Relaxed structures from a DFT study of gaseous Ta(NH2)2; name: diamidotantalum

They can include metastable forms and fragments. An ion may have rearranged or come apart. Learned potentials proposed many of the starting structures.

The neutral form of Ta(NH2)2 (4 H, 2 N and 1 Ta atoms, doublet), relaxed in ωB97X-D3(BJ):
7
pbc="F F F"
Ta -0.13 -0.483 -0.467
N 1.588 -0.776 0.411
H 2.106 -0.292 1.127
H 2.112 -1.596 0.102
N -1.574 0.825 -0.364
H -2.362 0.668 -0.994
H -1.739 1.653 0.186

The cation of Ta(NH2)2 (4 H, 2 N and 1 Ta atoms, charge +1, triplet), relaxed in ωB97X-D3(BJ):
7
pbc="F F F"
Ta -0.123 -0.6 -0.773
N 1.435 -0.756 0.325
H 1.656 -0.198 1.144
H 2.185 -1.428 0.166
N -1.441 0.725 -0.365
H -2.294 0.872 -0.904
H -1.417 1.385 0.406

The anion of Ta(NH2)2 (4 H, 2 N and 1 Ta atoms, charge -1, triplet), relaxed in ωB97X-D3(BJ):
7
pbc="F F F"
Ta -0.086 -0.329 -0.318
N 1.751 -0.792 0.4
H 2.44 -0.333 0.974
H 2.002 -1.775 0.288
N -1.738 0.844 -0.349
H -2.25 0.814 -1.231
H -2.119 1.57 0.236
